Relaxed structures from a DFT study of the etch step O2(g) → 2 O (each on 3 W) (O2 breaking its O-O bond) on bare W(110)

They can include metastable forms and reference structures, such as a clean host or a free molecule. Learned potentials proposed many of the starting structures, and made any amorphous part.

A slab (O2W64), relaxed in r2SCAN+rVV10 with the first 32 atoms held:
66
Lattice="10.9511 0 0 -3.6504 10.3248 0 0 0 22.5" pbc="T T F"
W 0.913 1.291 6
W 3.65 1.291 6
W 6.388 1.291 6
W 9.126 1.291 6
W 0 3.872 6
W 2.738 3.872 6
W 5.475 3.872 6
W 8.213 3.872 6
W -0.913 6.453 6
W 1.825 6.453 6
W 4.563 6.453 6
W 7.301 6.453 6
W -1.825 9.034 6
W 0.913 9.034 6
W 3.65 9.034 6
W 6.388 9.034 6
W 0 0 8.235
W 2.738 0 8.235
W 5.476 0 8.235
W 8.213 0 8.235
W -0.913 2.581 8.235
W 1.825 2.581 8.235
W 4.563 2.581 8.235
W 7.301 2.581 8.235
W -1.825 5.162 8.235
W 0.913 5.162 8.235
W 3.65 5.162 8.235
W 6.388 5.162 8.235
W -2.738 7.744 8.235
W 0 7.744 8.235
W 2.738 7.744 8.235
W 5.475 7.744 8.235
W 0.912 1.29 10.484
W 3.657 1.286 10.476
W 6.386 1.293 10.474
W 9.126 1.291 10.482
W -0.006 3.876 10.476
W 2.733 3.866 10.465
W 5.451 3.889 10.494
W 8.21 3.873 10.474
W 1.85 6.436 10.495
W 7.307 6.449 10.476
W -0.91 6.452 10.474
W 4.567 6.459 10.465
W -1.825 9.034 10.482
W 0.915 9.032 10.474
W 3.644 9.038 10.476
W 6.389 9.035 10.483
W 0 0 12.647
W 5.475 0 12.64
W 8.211 0.008 12.639
W 1.813 2.563 12.61
W 4.567 2.558 12.626
W 7.299 2.582 12.637
W 10.03 2.581 12.639
W -1.824 5.163 12.64
W 0.889 5.159 12.627
W 6.411 5.166 12.626
W -2.729 7.744 12.639
W 0.002 7.742 12.637
W 2.733 7.766 12.627
W 5.488 7.762 12.61
W -0.911 10.317 12.639
W 3.651 5.163 12.896
O 3.647 5.161 14.717
O 3.646 5.158 15.99
